Relaxed structures: P-3m1 MgBe2N2(0001) on Pn-3m Cu2O(111)

4 cells of MgBe2N2(0001) on 1 of Cu2O(111), with [1-210] along [10-1]; the film is strained by +2.1% and +2.1% in the plane and −0.5% along its normal. The learned potential PET-MAD placed the film on the substrate, for up to three pairs of terminations. DFT then relaxed up to 6 Å on each side of the interface, with the rest of the substrate held and the rest of the film rigid, and the same atoms of each slab alone.

The interface (32 Be, 36 Cu, 16 Mg, 32 N and 18 O atoms), relaxed in r2SCAN+rVV10:
134
Lattice="5.996 0 0 -2.998 5.1927 0 0 0 56" pbc="T T F"
O 2.999 1.243 7.594
Cu 1.519 0.443 8.248
Cu 4.487 0.474 8.265
Cu 2.973 2.923 8.26
Cu 0.066 2.376 8.477
O 2.997 4.707 8.751
O -0.016 3.453 10.04
Cu 3.002 4.97 10.589
Cu -0.008 5.177 10.618
Cu -1.496 2.603 10.705
Cu 1.473 2.617 10.712
O 2.985 1.713 11.225
O 0 0 12.424
Cu 0 1.731 13.036
Cu 2.998 1.731 13.036
Cu -1.499 4.327 13.036
Cu 1.499 4.327 13.036
O 0 3.462 13.648
O 2.998 1.731 14.871
Cu 1.499 0.865 15.483
Cu 4.497 0.865 15.483
Cu 0 3.462 15.483
Cu 2.998 3.462 15.483
O 0 0 16.095
O 0 3.462 17.319
Cu 0 0 17.931
Cu 2.998 0 17.931
Cu -1.499 2.596 17.931
Cu 1.499 2.596 17.931
O 2.998 1.731 18.543
O 0 0 19.767
Cu 0 1.731 20.379
Cu 2.998 1.731 20.379
Cu -1.499 4.327 20.379
Cu 1.499 4.327 20.379
O 0 3.462 20.991
O 2.998 1.731 22.215
Cu 1.499 0.865 22.827
Cu 4.497 0.865 22.827
Cu 0 3.462 22.827
Cu 2.998 3.462 22.827
O 0 0 23.362
O 0.004 3.466 24.66
Cu 0.002 0.007 25.169
Cu 3.005 0.032 25.305
Cu 1.527 2.587 25.305
Cu 4.479 2.586 25.305
O 3.003 1.736 26.077
O 0.006 0.01 26.98
Cu -1.478 4.33 27.45
Cu 0.01 1.756 27.454
Cu 1.493 4.328 27.454
Cu 3 1.738 27.99
O 0.006 3.471 28.054
Be 0.004 3.471 29.645
Be 1.426 0.829 29.788
Be 4.579 0.83 29.789
Be 3.003 3.559 29.789
N 3.002 1.74 29.942
N 0.004 1.706 30.222
N -1.524 4.353 30.222
N 1.534 4.353 30.223
Mg 0.005 0.009 31.633
Mg -1.459 2.626 31.568
Mg 1.469 2.625 31.567
Mg 0.005 5.161 31.568
N 1.512 0.879 32.977
N 4.494 0.879 32.976
N 0.005 3.471 32.983
N 3.003 3.461 32.977
Be 0.005 1.746 33.461
Be 3.003 1.74 33.453
Be -1.489 4.333 33.461
Be 1.499 4.333 33.461
Be 1.504 0.874 34.733
Be 4.502 0.874 34.733
Be 0.005 3.471 34.733
Be 3.003 3.471 34.733
N 0.005 1.74 35.216
N 3.003 1.74 35.216
N -1.494 4.336 35.216
N 1.504 4.336 35.216
Mg 0.005 0.009 36.608
Mg 3.003 0.009 36.608
Mg -1.494 2.605 36.608
Mg 1.504 2.605 36.608
N 1.504 0.875 38
N 4.502 0.875 38
N 0.005 3.471 38
N 3.003 3.471 38
Be 0.005 1.74 38.483
Be 3.003 1.74 38.483
Be -1.494 4.337 38.483
Be 1.504 4.337 38.483
Be 1.504 0.874 39.761
Be 4.502 0.874 39.761
Be 0.005 3.471 39.761
Be 3.003 3.471 39.761
N 0.005 1.74 40.244
N 3.003 1.74 40.244
N -1.494 4.336 40.244
N 1.504 4.336 40.244
Mg 0.005 0.009 41.636
Mg 3.003 0.009 41.636
Mg -1.494 2.605 41.636
Mg 1.504 2.605 41.636
N 1.504 0.875 43.028
N 4.502 0.875 43.028
N 0.005 3.471 43.028
N 3.003 3.471 43.028
Be 0.005 1.74 43.511
Be 3.003 1.74 43.511
Be -1.494 4.337 43.511
Be 1.504 4.337 43.511
Be 1.503 0.874 44.781
Be 4.501 0.874 44.781
Be 0.004 3.47 44.781
Be 3.002 3.47 44.781
N 0.005 1.74 45.255
N 3.003 1.74 45.255
N -1.494 4.336 45.255
N 1.504 4.336 45.255
Mg 0.005 0.01 46.652
Mg 3.003 0.01 46.652
Mg -1.494 2.606 46.652
Mg 1.504 2.606 46.652
N 1.503 0.873 48.095
N 4.501 0.873 48.095
N 0.004 3.469 48.095
N 3.002 3.469 48.095
Be 0.004 1.739 48.435
Be 3.002 1.739 48.435
Be -1.494 4.335 48.435
Be 1.503 4.335 48.435

The strained slab of P-3m1 MgBe2N2(0001) alone (32 Be, 16 Mg and 32 N atoms), relaxed in r2SCAN+rVV10:
80
Lattice="5.996 0 0 -2.998 5.1927 0 0 0 32" pbc="T T F"
Be 1.505 0.875 6.675
Be 4.503 0.875 6.675
Be 0.006 3.471 6.675
Be 3.004 3.471 6.675
N 0.006 1.74 7.014
N 3.004 1.74 7.014
N -1.493 4.337 7.014
N 1.505 4.337 7.014
Mg 0.007 0.009 8.46
Mg 3.004 0.009 8.46
Mg -1.493 2.606 8.46
Mg 1.505 2.606 8.46
N 1.505 0.875 9.857
N 4.503 0.875 9.857
N 0.006 3.471 9.857
N 3.004 3.471 9.857
Be 0.006 1.74 10.338
Be 3.004 1.74 10.338
Be -1.493 4.337 10.338
Be 1.505 4.337 10.338
Be 1.505 0.875 11.611
Be 4.503 0.875 11.611
Be 0.006 3.471 11.611
Be 3.004 3.471 11.611
N 0.006 1.74 12.094
N 3.004 1.74 12.094
N -1.493 4.336 12.094
N 1.505 4.336 12.094
Mg 0.006 0.009 13.486
Mg 3.004 0.009 13.486
Mg -1.493 2.606 13.486
Mg 1.505 2.606 13.486
N 1.505 0.875 14.878
N 4.503 0.875 14.878
N 0.006 3.471 14.878
N 3.004 3.471 14.878
Be 0.006 1.74 15.361
Be 3.004 1.74 15.361
Be -1.493 4.337 15.361
Be 1.505 4.337 15.361
Be 1.505 0.875 16.639
Be 4.503 0.875 16.639
Be 0.006 3.471 16.639
Be 3.004 3.471 16.639
N 0.006 1.74 17.122
N 3.004 1.74 17.122
N -1.493 4.336 17.122
N 1.505 4.336 17.122
Mg 0.006 0.009 18.514
Mg 3.004 0.009 18.514
Mg -1.493 2.606 18.514
Mg 1.505 2.606 18.514
N 1.505 0.875 19.906
N 4.503 0.875 19.906
N 0.006 3.471 19.906
N 3.004 3.471 19.906
Be 0.006 1.74 20.389
Be 3.004 1.74 20.389
Be -1.493 4.337 20.389
Be 1.505 4.337 20.389
Be 1.504 0.874 21.659
Be 4.502 0.874 21.659
Be 0.005 3.47 21.659
Be 3.003 3.47 21.659
N 0.006 1.74 22.133
N 3.005 1.74 22.133
N -1.492 4.336 22.133
N 1.506 4.336 22.133
Mg 0.007 0.01 23.53
Mg 3.005 0.01 23.53
Mg -1.493 2.606 23.53
Mg 1.506 2.606 23.53
N 1.504 0.873 24.973
N 4.502 0.873 24.973
N 0.005 3.469 24.973
N 3.003 3.469 24.973
Be 0.006 1.739 25.314
Be 3.004 1.739 25.314
Be -1.493 4.335 25.314
Be 1.505 4.335 25.314
